Relaxed structures from a DFT study of a Si dangling bond (backed by two Ge and one O) near the interface of HfO2/SiO2 on Si0.75Ge0.25(001) strained to Si

They can include metastable forms and reference structures, such as a clean host or a free molecule. Learned potentials proposed many of the starting structures, and made any amorphous part.

A reaction's end (Ge22H7Hf33NO130Si100), relaxed in r2SCAN:
293
Lattice="10.8885 0 0 0 10.8885 0 1.0626 -0.3853 38.1647" pbc="T T T"
O 2.842 2.754 0.073
O 8.279 8.149 0.128
Si 4.043 3.855 0.231
Si 9.468 9.262 0.215
Si 1.588 1.742 0.322
Si 1.976 7.034 0.307
Si 4.105 9.332 0.258
Si 7.201 6.967 0.415
Si 7.51 1.809 0.496
Si 9.151 3.569 0.5
Ge 2.834 0.021 1.495
Si 0.229 8.121 1.511
Si 8.503 0.043 1.643
Si 5.671 2.762 1.61
Si 3.055 5.487 1.65
Ge 8.304 5.381 1.744
Ge 5.579 8.143 1.657
Ge 0.069 2.737 1.774
Si 4.278 1.349 2.92
Ge 1.551 4.193 3.011
Si 9.799 6.78 2.978
Si 1.519 9.516 2.958
Ge 7.009 9.597 2.975
Si 6.907 4.081 3.137
Si 4.32 6.78 3.127
Si 9.758 1.281 3.182
Si 5.6 0.03 4.37
Ge 2.929 2.712 4.356
Si 8.337 2.703 4.431
Si 0.195 5.494 4.444
Si 2.899 8.19 4.37
Ge 8.393 8.151 4.359
Si 5.641 5.452 4.525
Si 0.255 10.827 4.468
Si 1.58 1.353 5.805
Si 6.965 1.354 5.753
Si 4.25 4.083 5.79
Si 9.725 4.084 5.785
Si 1.558 6.843 5.76
Si 7.031 6.818 5.829
Si 4.276 9.536 5.769
Si 9.737 9.508 5.779
Ge 8.348 -0.008 7.138
Si 2.957 0.029 7.169
Si 0.201 2.719 7.162
Ge 5.604 2.701 7.152
Ge 2.898 5.467 7.163
Si 8.4 5.461 7.176
Ge 11.061 8.135 7.177
Si 5.646 8.183 7.169
Si 9.727 1.359 8.529
Ge 6.99 4.107 8.545
Si 4.307 6.807 8.548
Ge 1.561 9.555 8.547
Si 4.283 1.357 8.592
Si 1.534 4.093 8.552
Si 9.714 6.787 8.605
Si 7 9.524 8.564
Si 5.682 0.016 9.938
Si 11.027 -0.009 9.915
Si 2.939 2.781 9.905
Si 5.623 5.457 9.949
Si 8.351 8.172 9.948
Ge 8.35 2.688 9.954
Si 11.086 5.435 9.954
Ge 2.953 8.162 9.96
Si 1.543 1.385 11.138
Si 9.692 4.101 11.291
Si 1.552 6.794 11.332
Si 6.975 6.817 11.294
Si 4.363 9.549 11.293
Si 6.992 1.331 11.401
Si 4.299 4.102 11.363
Si 9.686 9.532 11.358
Ge 2.948 0.094 12.515
Ge 11.046 2.647 12.553
Si 2.966 5.521 12.71
Ge 8.323 5.463 12.701
Si 11.086 8.168 12.688
Si 8.326 -0.036 12.805
Si 5.651 2.719 12.768
Ge 5.671 8.178 12.755
Ge 1.552 4.06 13.894
Si 1.634 9.584 13.884
Si 4.277 1.319 14.084
Si 9.757 1.307 14.075
Si 9.733 6.837 14.086
Si 6.973 4.09 14.17
Si 4.225 6.899 14.194
Ge 7.023 9.511 14.357
Si 2.63 2.49 15.24
Si 10.908 5.2 15.242
Si 0.535 0.164 15.309
Si 8.7 2.956 15.331
Si 3.246 8.757 15.363
Si 5.043 10.405 15.409
Si 5.828 5.746 15.456
Si 8.242 7.821 15.634
O 1.559 1.363 15.753
O 9.806 4.089 15.81
O 7.053 6.736 15.897
H 0.789 5.81 16.347
O 3.059 3.292 16.586
O 8.165 2.182 16.67
O 11.175 10.233 16.716
H 5.281 -0.051 16.817
O 2.462 8.637 16.834
O 5.102 5.4 16.877
O 8.889 8.063 17.13
Si 1.262 9.351 17.689
Si 2.586 3.368 18.13
O 6.468 3.546 18.054
Si 7.85 2.708 18.168
O 1.061 3.962 18.241
O 10.022 5.896 18.168
Si 5.304 4.645 18.282
Si 9.776 7.485 18.369
O 11.208 8.237 18.39
O 9.219 3.454 18.663
O 2.676 1.889 18.752
O 3.819 4.208 18.802
Si 10.495 4.476 18.815
O 1.948 10.253 18.846
O 7.437 1.493 19.127
O 5.938 5.572 19.453
Si 2.054 0.746 19.69
O 8.993 7.728 19.799
O 11.441 1.269 20.053
O 6.654 10.066 20.146
Si 7.519 0.541 20.417
O 10.721 4.724 20.387
O 9.115 0.251 20.605
O 2.914 0.56 21.041
Si 6.377 5.184 20.966
Si 10.378 1.026 21.219
O 7.822 4.527 21.238
Si 9.187 7.985 21.391
Hf 5.988 8.794 21.476
O 5.275 4.151 21.597
O 6.373 6.655 21.672
O 10.357 8.948 21.749
O 7.062 1.209 21.808
O 3.241 5.751 21.825
Hf 9.707 4.457 21.992
O 4.136 8.224 22.044
O 10.019 2.411 22.064
O 9.314 6.574 22.246
O 7.847 8.565 22.219
O 2.842 3.134 22.327
O 1.538 7.689 22.314
Si 3.879 4.358 22.352
O 11.033 0.274 22.5
Si 3.002 7.178 22.532
O 5.381 10.271 22.739
Hf 3.137 1.026 22.949
O 11.281 4.808 23.308
Hf 0.682 9.228 23.287
Hf 7.571 6.631 23.495
O 2.574 9.948 23.453
Hf 6.568 0.844 23.696
O 4.892 1.952 23.744
O 1.58 1.807 23.895
O 3.829 4.593 24.01
O 6.459 5.002 23.981
Hf 10.424 1.533 24.12
O 8.849 4.858 24.113
O 8.397 1.976 24.168
O 3.335 7.2 24.208
O 5.868 7.61 24.201
Hf 1.835 3.822 24.334
Hf 4.428 9.187 24.288
O 11.45 7.823 24.823
Hf 10.418 6.027 24.893
O 8.718 7.448 24.948
O 10.624 10.595 24.896
Hf 5.028 5.917 25.144
O 6.209 10.141 25.054
O 3.705 0.33 25.219
Hf 7.492 3.601 25.173
O 10.988 3.066 25.419
O 1.368 5.474 25.627
O 6.57 1.666 25.707
Hf 4.531 2.193 25.88
O 2.706 3.005 26.059
O 5.576 4.006 26.092
Hf 2.144 7.311 26.17
O 3.705 8.766 26.191
O 6.687 6.268 26.484
O 3.748 6.017 26.668
O 8.591 9.764 26.683
O 9.778 5.99 26.768
Hf 6.807 -0.25 26.919
Hf 8.286 7.582 26.943
Hf 10.51 10.413 26.949
O 1.445 0.768 27.009
O 1.271 9.114 27.029
O 7.984 3.753 27.066
Hf 3.01 10.468 27.065
O 9.913 1.446 27.193
Hf 0.929 2.709 27.316
O 4.681 0.885 27.513
O 6.482 8.813 27.722
Hf 6.498 4.913 28.052
O 1.932 6.896 28.231
O 9.964 7.942 28.177
O 7.256 1.128 28.352
O 10.38 3.909 28.358
Hf 8.866 2.491 28.535
O 2.231 3.786 28.477
O 4.894 3.666 28.616
Hf 3.369 5.467 28.652
O 8.012 6.169 28.707
Hf 9.945 5.851 28.908
O 5.212 6.387 29.01
O 2.763 9.713 29.028
O 10.609 10.328 29.034
Hf 0.824 8.506 29.137
Hf 5.587 1.875 29.363
O 0.915 1.863 29.502
O 7.288 3.465 29.562
Hf 5.753 8.327 29.554
O 5.396 10.48 29.823
O 3.718 1.502 30.054
O 11.056 6.935 30.273
O 9.269 1.879 30.431
Hf 2.347 2.964 30.356
O 2.895 5.107 30.539
O 7.371 8.207 30.529
Hf 10.889 0.487 30.739
Hf 3.591 10.357 30.683
O 9.525 4.668 30.884
O 0.912 9.357 31.046
O 4.392 8.47 31.06
O 5.84 2.499 31.398
Hf 7.917 3.243 31.551
O 1.939 0.849 31.75
O 1.041 3.685 31.804
Si 10.565 4.506 32.101
Si 7.698 8.4 32.1
O 3.49 3.374 32.23
O 7.057 4.925 32.23
Hf 11.152 7.868 32.302
O 9.871 0.086 32.431
O 2.38 7.209 32.419
O 9.159 7.838 32.364
O 7.45 9.947 32.481
Hf 2.502 5.181 32.613
Si 4.82 2.594 32.672
O 7.797 1.702 32.782
O 11.223 5.812 32.772
O 6.484 7.585 32.91
O 3.188 9.833 32.876
O 4.247 1.11 33.043
Si 8.4 0.244 33.076
Si 2.729 0.477 33.148
O 4.706 5.938 33.098
Hf 4.037 7.947 33.129
O 9.737 3.595 33.2
Si 6.357 5.934 33.245
O 5.433 3.31 34.005
O 11.182 8.714 34.098
O 1.881 0.82 34.441
O 2.412 5.164 34.576
O 8.261 0.077 34.704
O 7.163 5.834 34.66
Si 9.961 3.46 34.861
O 3.383 7.571 34.977
O 11.483 2.912 35.207
O 8.758 2.543 35.394
O 9.628 4.938 35.401
O 9.226 7.483 35.407
O 3.474 2.538 35.479
Si 5.1 2.796 35.533
Si 10.738 8.127 35.527
Si 1.929 1.986 35.578
Si 8.464 6.066 35.617
Si 2.405 6.41 35.604
Si 7.808 1.263 35.703
O 6.181 1.555 35.672
O 11.788 6.949 35.879
H 3.452 9.648 36.015
H 3.385 10.372 36.169
H 5.713 10.252 36.505
O 5.436 3.783 36.787
O 10.808 9.194 36.782
O 1.826 1.3 37.041
N 6.031 9.461 37.046
O 2.811 5.837 37.074
O 7.864 5.963 37.121
H 7.04 9.437 37.062
O 8.16 0.794 37.197
H 10.696 3.62 37.341
O 4.001 7.881 38.005

A reaction's end (Ge22H7Hf33NO130Si100), relaxed in r2SCAN:
293
Lattice="10.8885 0 0 0 10.8885 0 1.0626 -0.3853 38.1647" pbc="T T T"
Si 3.989 9.538 0.04
O 2.836 2.8 0.071
O 8.297 8.16 0.125
Si 4.057 3.882 0.239
Si 9.477 9.276 0.211
Si 2.036 7.047 0.296
Si 1.578 1.807 0.372
Si 7.144 7.046 0.424
Si 7.507 1.815 0.501
Si 9.117 3.611 0.492
Ge 2.844 0.092 1.53
Si 0.268 8.144 1.488
Si 8.514 0.057 1.645
Si 5.684 2.786 1.619
Ge 5.472 8.274 1.575
Ge 8.274 5.437 1.727
Si 3.091 5.516 1.666
Ge 10.929 2.81 1.783
Si 4.309 1.383 2.947
Ge 6.998 9.596 2.942
Ge 1.569 4.227 3.013
Si 9.819 6.8 2.953
Si 1.551 9.527 2.953
Si 6.929 4.105 3.14
Si 4.375 6.832 3.108
Si 9.774 1.301 3.174
Ge 8.408 8.175 4.332
Si 5.633 0.043 4.37
Ge 2.941 2.741 4.363
Si 8.356 2.72 4.429
Si 0.209 5.524 4.438
Si 2.93 8.201 4.366
Si 0.279 -0.04 4.454
Si 5.66 5.481 4.518
Si 1.596 1.372 5.803
Si 6.982 1.377 5.754
Si 4.267 4.116 5.787
Si 9.743 4.106 5.779
Si 7.056 6.841 5.818
Si 1.574 6.871 5.756
Si 9.75 9.53 5.761
Si 4.295 9.558 5.765
Ge 8.367 0.013 7.13
Ge 5.617 2.726 7.146
Si 2.975 0.049 7.165
Si 0.217 2.74 7.157
Ge 2.911 5.493 7.16
Si 8.418 5.483 7.17
Si 5.667 8.204 7.16
Ge 11.073 8.162 7.168
Si 9.744 1.379 8.524
Si 1.551 4.113 8.547
Ge 7.006 4.13 8.539
Si 4.325 6.829 8.542
Ge 1.576 9.576 8.542
Si 4.3 1.378 8.588
Si 9.732 6.809 8.598
Si 7.018 9.544 8.557
Si 5.698 0.034 9.932
Si 11.043 0.011 9.911
Ge 8.364 2.708 9.948
Si 2.954 2.801 9.901
Si 5.638 5.477 9.944
Si 11.102 5.455 9.948
Si 8.367 8.192 9.943
Ge 2.968 8.182 9.954
Si 1.558 1.404 11.135
Si 9.707 4.12 11.285
Si 1.567 6.812 11.328
Si 6.99 6.837 11.289
Si 4.378 9.568 11.288
Si 7.007 1.349 11.396
Si 4.314 4.121 11.358
Si 9.701 9.551 11.353
Ge 2.963 0.112 12.51
Ge 11.06 2.666 12.549
Si 2.98 5.537 12.706
Ge 8.338 5.481 12.694
Si 11.1 8.185 12.683
Si 8.34 -0.019 12.8
Si 5.664 2.736 12.763
Ge 5.684 8.195 12.751
Ge 1.566 4.076 13.892
Si 1.649 9.599 13.878
Si 4.291 1.335 14.081
Si 9.771 1.323 14.069
Si 9.747 6.853 14.083
Si 6.988 4.106 14.161
Si 4.239 6.913 14.19
Ge 7.036 9.528 14.353
Si 2.642 2.503 15.236
Si 10.92 5.214 15.239
Si 0.547 0.178 15.302
Si 8.713 2.973 15.324
Si 3.26 8.77 15.357
Si 5.055 10.42 15.407
Si 5.842 5.758 15.45
Si 8.253 7.835 15.63
O 1.572 1.375 15.752
O 9.818 4.104 15.811
O 7.064 6.751 15.897
H 0.797 5.824 16.347
O 3.068 3.301 16.586
O 8.17 2.198 16.662
O 11.185 10.243 16.709
H 5.291 -0.036 16.815
O 2.471 8.644 16.828
O 5.121 5.4 16.872
O 8.897 8.074 17.13
Si 1.271 9.358 17.68
Si 2.592 3.377 18.127
O 6.466 3.536 18.07
Si 7.856 2.709 18.163
O 1.065 3.969 18.239
O 10.03 5.905 18.171
Si 5.311 4.647 18.279
Si 9.785 7.495 18.366
O 11.216 8.248 18.388
O 9.222 3.461 18.662
O 2.682 1.901 18.756
O 3.822 4.221 18.8
Si 10.5 4.482 18.81
O 1.958 10.26 18.838
O 7.461 1.484 19.118
O 5.944 5.574 19.452
Si 2.059 0.75 19.683
O 9.002 7.732 19.799
O 11.444 1.267 20.05
O 6.66 10.063 20.143
Si 7.527 0.538 20.411
O 10.724 4.723 20.385
O 9.12 0.241 20.615
O 2.917 0.56 21.037
Si 6.378 5.178 20.963
Si 10.385 1.021 21.218
O 7.823 4.522 21.243
Si 9.19 7.981 21.392
Hf 5.992 8.788 21.467
O 5.275 4.145 21.594
O 6.372 6.648 21.675
O 7.061 1.208 21.799
O 3.243 5.745 21.826
O 10.355 8.945 21.762
Hf 9.71 4.452 21.987
O 10.024 2.404 22.065
O 4.142 8.218 22.055
O 9.316 6.569 22.246
O 7.845 8.558 22.218
O 2.841 3.129 22.326
Si 3.88 4.351 22.35
O 1.542 7.685 22.316
O 11.047 0.271 22.498
Si 3.005 7.171 22.535
O 5.388 10.263 22.733
Hf 3.136 1.021 22.944
O 11.283 4.802 23.309
Hf 0.687 9.223 23.291
Hf 7.571 6.62 23.492
O 2.579 9.943 23.454
Hf 6.569 0.839 23.687
O 4.891 1.942 23.742
O 1.584 1.802 23.9
O 3.832 4.584 24.01
O 6.46 4.991 23.983
Hf 10.427 1.527 24.116
O 8.85 4.85 24.114
O 8.399 1.967 24.166
O 3.336 7.19 24.211
O 5.871 7.598 24.208
Hf 1.838 3.816 24.333
Hf 4.433 9.178 24.284
O 11.453 7.815 24.825
Hf 10.421 6.019 24.892
O 8.72 7.437 24.948
O 10.627 10.59 24.896
O 6.214 10.134 25.046
Hf 5.03 5.907 25.145
O 3.709 0.322 25.223
Hf 7.496 3.592 25.173
O 10.989 3.059 25.42
O 1.369 5.465 25.63
O 6.571 1.656 25.704
Hf 4.531 2.184 25.878
O 2.707 2.998 26.062
O 5.579 3.996 26.095
Hf 2.148 7.302 26.171
O 3.706 8.757 26.19
O 6.69 6.257 26.487
O 3.75 6.005 26.671
O 8.596 9.752 26.682
O 9.778 5.978 26.768
Hf 6.815 -0.256 26.907
Hf 8.29 7.568 26.94
Hf 10.514 10.404 26.95
O 1.446 0.76 27.013
O 1.272 9.104 27.032
O 7.986 3.739 27.069
Hf 3.012 10.459 27.063
O 9.914 1.435 27.196
Hf 0.927 2.699 27.313
O 4.68 0.879 27.516
O 6.48 8.806 27.71
Hf 6.499 4.898 28.051
O 1.936 6.887 28.235
O 9.964 7.927 28.18
O 7.254 1.115 28.352
O 10.379 3.894 28.363
Hf 8.865 2.477 28.539
O 2.227 3.772 28.481
O 4.892 3.654 28.617
Hf 3.369 5.453 28.653
O 8.012 6.155 28.71
Hf 9.943 5.836 28.909
O 5.212 6.375 29.008
O 2.758 9.706 29.028
O 10.607 10.315 29.038
Hf 0.822 8.493 29.139
Hf 5.586 1.864 29.362
O 0.913 1.844 29.516
Hf 5.755 8.317 29.535
O 7.284 3.448 29.564
O 5.394 10.468 29.826
O 3.715 1.489 30.059
O 11.055 6.918 30.275
O 9.265 1.86 30.434
Hf 2.343 2.95 30.359
O 2.898 5.088 30.543
O 7.369 8.199 30.519
Hf 10.883 0.469 30.748
Hf 3.588 10.35 30.679
O 9.522 4.647 30.892
O 4.381 8.448 31.036
O 0.908 9.341 31.05
O 5.831 2.492 31.4
Hf 7.913 3.224 31.554
O 1.939 0.827 31.772
O 1.034 3.667 31.81
Si 10.555 4.484 32.114
Si 7.693 8.389 32.09
O 3.479 3.351 32.24
O 7.066 4.911 32.231
Hf 11.144 7.849 32.302
O 9.862 0.073 32.441
O 2.374 7.182 32.405
O 9.153 7.826 32.359
O 7.442 9.933 32.474
Hf 2.486 5.152 32.614
Si 4.818 2.584 32.68
O 7.785 1.685 32.783
O 11.216 5.792 32.783
O 6.477 7.571 32.896
O 3.213 9.813 32.878
Si 8.387 0.228 33.084
O 4.255 1.098 33.059
O 4.714 5.915 33.089
Hf 4.047 7.909 33.065
Si 2.741 0.454 33.16
O 9.732 3.571 33.214
Si 6.365 5.917 33.246
O 5.432 3.308 34.008
O 11.194 8.705 34.09
O 1.923 0.766 34.484
O 2.437 5.165 34.575
O 8.23 0.051 34.708
O 7.172 5.836 34.659
Si 9.948 3.426 34.879
O 3.419 7.577 34.965
O 11.481 2.871 35.206
O 8.747 2.501 35.4
O 9.614 4.904 35.421
O 9.256 7.457 35.394
O 3.472 2.541 35.482
Si 5.099 2.804 35.541
Si 10.754 8.119 35.525
Si 1.935 1.967 35.595
Si 8.47 6.058 35.632
Si 2.438 6.409 35.604
Si 7.78 1.228 35.721
O 6.152 1.536 35.673
O 11.824 6.955 35.869
H 3.931 9.142 35.894
H 4.581 -0.211 36.074
N 4.022 9.952 36.515
H 3.077 10.305 36.643
O 5.451 3.791 36.785
O 10.834 9.194 36.77
O 1.858 1.271 37.059
O 2.845 5.835 37.068
O 7.851 6.001 37.124
O 8.115 0.779 37.22
H 10.699 3.625 37.334
H 6.226 9.497 37.354
O 4.095 7.841 37.934

A reaction's end (Ge22H7Hf33NO130Si100), relaxed in r2SCAN:
293
Lattice="10.8885 0 0 0 10.8885 0 1.0626 -0.3853 38.1647" pbc="T T T"
O 2.835 2.762 0.075
O 8.27 8.158 0.115
Si 4.034 3.865 0.234
Si 9.452 9.276 0.209
Si 1.584 1.749 0.335
Si 1.932 7.05 0.323
Si 4.028 9.387 0.261
Si 7.204 6.964 0.393
Si 7.501 1.82 0.499
Si 9.137 3.584 0.501
Ge 2.813 0.056 1.542
Si 0.192 8.129 1.528
Si 8.488 0.052 1.642
Si 5.66 2.773 1.613
Si 3.04 5.503 1.644
Ge 5.546 8.151 1.592
Ge 0.054 2.749 1.771
Ge 8.291 5.394 1.752
Si 4.271 1.375 2.942
Ge 6.976 9.595 2.945
Ge 1.537 4.206 3.007
Si 9.774 6.792 2.994
Si 1.496 9.522 2.968
Si 6.896 4.09 3.14
Si 4.315 6.798 3.108
Si 9.746 1.289 3.179
Si 5.591 0.033 4.367
Ge 2.913 2.733 4.366
Si 8.327 2.711 4.431
Si 0.182 5.504 4.446
Si 2.891 8.198 4.365
Ge 8.361 8.165 4.356
Si 5.626 5.469 4.519
Si 0.238 10.839 4.474
Si 1.567 1.364 5.808
Si 6.955 1.359 5.75
Si 4.238 4.102 5.792
Si 9.713 4.092 5.787
Si 7.013 6.828 5.831
Si 1.55 6.852 5.758
Si 4.263 9.545 5.768
Si 9.715 9.518 5.776
Ge 8.335 0.002 7.141
Ge 5.593 2.711 7.145
Si 2.946 0.039 7.168
Si 11.077 2.729 7.164
Ge 2.887 5.48 7.167
Si 8.388 5.471 7.175
Ge 11.046 8.145 7.17
Si 5.632 8.193 7.171
Si 9.716 1.368 8.531
Ge 6.978 4.115 8.543
Ge 1.548 9.564 8.544
Si 4.273 1.367 8.589
Si 1.523 4.102 8.553
Si 4.295 6.818 8.552
Si 9.704 6.796 8.602
Si 6.988 9.533 8.565
Si 5.671 0.025 9.938
Si 11.017 -0.001 9.914
Si 2.929 2.79 9.904
Si 5.613 5.465 9.948
Si 8.341 8.181 9.947
Ge 8.339 2.698 9.954
Si 11.076 5.445 9.954
Ge 2.94 8.173 9.96
Si 1.534 1.393 11.137
Si 9.683 4.11 11.291
Si 1.542 6.803 11.333
Si 6.967 6.825 11.293
Si 4.353 9.558 11.293
Si 6.982 1.34 11.402
Si 4.29 4.11 11.362
Si 9.676 9.54 11.357
Ge 2.939 0.103 12.514
Ge 11.039 2.655 12.552
Si 2.958 5.529 12.709
Ge 8.315 5.471 12.701
Si 11.077 8.177 12.688
Si 8.318 -0.027 12.804
Si 5.642 2.728 12.768
Ge 5.663 8.186 12.754
Ge 1.546 4.067 13.893
Si 1.627 9.591 13.883
Si 4.269 1.325 14.082
Si 9.752 1.314 14.073
Si 9.726 6.844 14.085
Si 6.966 4.096 14.17
Si 4.219 6.904 14.193
Ge 7.017 9.518 14.357
Si 2.625 2.497 15.239
Si 10.902 5.207 15.24
Si 0.529 0.172 15.31
Si 8.695 2.962 15.33
Si 3.24 8.763 15.36
Si 5.036 10.412 15.408
Si 5.822 5.753 15.457
Si 8.237 7.827 15.635
O 1.552 1.372 15.753
O 9.8 4.097 15.809
O 7.046 6.745 15.896
H 0.782 5.817 16.345
O 3.06 3.298 16.584
O 8.164 2.185 16.669
O 11.172 10.24 16.717
H 5.272 -0.044 16.816
O 2.457 8.641 16.831
O 5.1 5.405 16.879
O 8.885 8.065 17.131
Si 1.26 9.356 17.688
Si 2.588 3.371 18.128
O 6.47 3.549 18.053
Si 7.852 2.711 18.168
O 1.063 3.965 18.238
O 10.023 5.899 18.169
Si 5.306 4.648 18.283
Si 9.775 7.488 18.369
O 11.206 8.242 18.389
O 2.68 1.891 18.748
O 9.222 3.456 18.661
O 3.821 4.21 18.802
Si 10.498 4.479 18.814
O 1.949 10.256 18.844
O 7.44 1.497 19.129
O 5.942 5.574 19.453
Si 2.06 0.748 19.688
O 8.994 7.729 19.8
O 0.56 1.273 20.054
O 6.663 10.066 20.146
Si 7.527 0.542 20.416
O 10.727 4.725 20.385
O 9.123 0.252 20.602
O 2.923 0.56 21.037
Si 6.387 5.183 20.964
Si 10.385 1.026 21.219
O 7.832 4.525 21.234
Si 9.195 7.984 21.392
Hf 5.999 8.792 21.475
O 5.286 4.149 21.595
O 6.385 6.654 21.672
O 10.367 8.945 21.748
O 7.071 1.207 21.808
O 3.252 5.748 21.824
Hf 9.716 4.456 21.991
O 4.148 8.221 22.044
O 10.027 2.41 22.065
O 9.323 6.573 22.245
O 7.856 8.566 22.222
O 2.854 3.131 22.325
O 1.549 7.687 22.312
Si 3.89 4.355 22.351
O 11.039 0.272 22.499
Si 3.013 7.175 22.531
O 5.391 10.269 22.738
Hf 3.149 1.023 22.946
O 11.293 4.805 23.306
Hf 0.693 9.225 23.286
Hf 7.581 6.628 23.496
O 2.585 9.945 23.451
Hf 6.579 0.839 23.697
O 4.903 1.948 23.744
O 1.592 1.803 23.893
O 3.841 4.59 24.009
O 6.47 4.998 23.978
Hf 10.436 1.529 24.121
O 8.86 4.855 24.112
O 8.409 1.97 24.168
O 3.346 7.197 24.206
O 5.879 7.606 24.202
Hf 1.847 3.818 24.331
Hf 4.438 9.184 24.287
O 11.463 7.819 24.821
Hf 10.431 6.024 24.891
O 8.731 7.444 24.948
O 10.639 10.591 24.895
Hf 5.04 5.912 25.143
O 6.221 10.136 25.053
O 3.718 0.325 25.219
Hf 7.503 3.596 25.171
O 11.002 3.063 25.418
O 1.381 5.47 25.625
O 6.581 1.661 25.706
Hf 4.543 2.187 25.88
O 2.719 3.001 26.058
O 5.588 4.001 26.091
Hf 2.157 7.306 26.169
O 3.718 8.76 26.19
O 6.702 6.261 26.481
O 3.761 6.013 26.668
O 8.605 9.76 26.68
O 9.793 5.986 26.767
Hf 6.819 -0.258 26.918
Hf 8.3 7.577 26.942
Hf 10.524 10.407 26.949
O 1.46 0.764 27.01
O 1.284 9.109 27.028
O 7.999 3.747 27.062
Hf 3.023 10.461 27.064
O 9.929 1.441 27.189
Hf 0.945 2.705 27.315
O 4.695 0.878 27.513
O 6.501 8.802 27.72
Hf 6.512 4.906 28.05
O 1.944 6.89 28.229
O 9.977 7.938 28.176
O 7.271 1.12 28.349
O 10.395 3.903 28.356
Hf 8.881 2.485 28.53
O 2.247 3.782 28.478
O 4.908 3.656 28.615
Hf 3.382 5.464 28.652
O 8.027 6.163 28.705
Hf 9.961 5.847 28.906
O 5.229 6.377 29.006
O 2.779 9.702 29.026
O 10.625 10.325 29.034
Hf 0.838 8.503 29.136
Hf 5.603 1.868 29.36
O 0.935 1.858 29.505
O 7.303 3.457 29.557
Hf 5.775 8.314 29.555
O 5.417 10.467 29.817
O 3.737 1.491 30.057
O 11.072 6.931 30.272
O 9.285 1.873 30.426
Hf 2.37 2.959 30.356
O 2.916 5.103 30.541
O 7.392 8.196 30.535
Hf 10.908 0.484 30.74
Hf 3.614 10.344 30.679
O 9.543 4.663 30.88
O 0.93 9.354 31.045
O 4.416 8.456 31.058
O 5.857 2.49 31.394
Hf 7.934 3.236 31.543
O 1.954 0.849 31.76
O 1.063 3.681 31.8
Si 10.585 4.499 32.094
Si 7.723 8.395 32.104
O 3.51 3.372 32.231
O 7.06 4.921 32.193
Hf 11.177 7.864 32.301
O 9.89 0.09 32.434
O 2.403 7.201 32.415
O 9.186 7.836 32.363
O 7.473 9.942 32.483
Hf 2.518 5.174 32.618
Si 4.84 2.59 32.67
O 7.81 1.7 32.783
O 11.242 5.805 32.768
O 6.518 7.579 32.925
O 3.219 9.827 32.855
O 4.269 1.107 33.047
Si 8.418 0.243 33.076
Si 2.756 0.464 33.146
O 4.737 5.939 33.124
Hf 4.055 7.941 33.138
O 9.763 3.579 33.19
Si 6.391 5.924 33.237
O 5.45 3.311 34.004
O 11.2 8.721 34.092
O 1.933 0.759 34.467
O 2.423 5.18 34.581
O 7.253 5.783 34.617
O 8.28 0.077 34.705
Si 10.002 3.438 34.849
O 3.363 7.603 34.972
O 11.515 2.866 35.194
O 8.782 2.547 35.389
O 9.711 4.928 35.383
O 9.244 7.481 35.392
O 3.492 2.525 35.479
Si 5.114 2.796 35.531
Si 10.748 8.143 35.522
Si 1.958 1.944 35.582
Si 8.533 6.039 35.592
Si 2.405 6.43 35.606
Si 7.829 1.268 35.7
O 6.202 1.562 35.671
O 11.786 6.96 35.885
H 5.268 6.929 36.322
H 5.664 6.314 36.436
H 5.654 -0.326 36.71
H 6.755 9.322 36.747
O 5.441 3.78 36.79
O 10.803 9.209 36.778
O 1.85 1.262 37.046
N 5.832 9.62 37.024
O 2.806 5.861 37.079
O 7.937 5.916 37.098
O 8.166 0.805 37.198
H 10.685 3.628 37.34
O 3.888 7.958 38.056
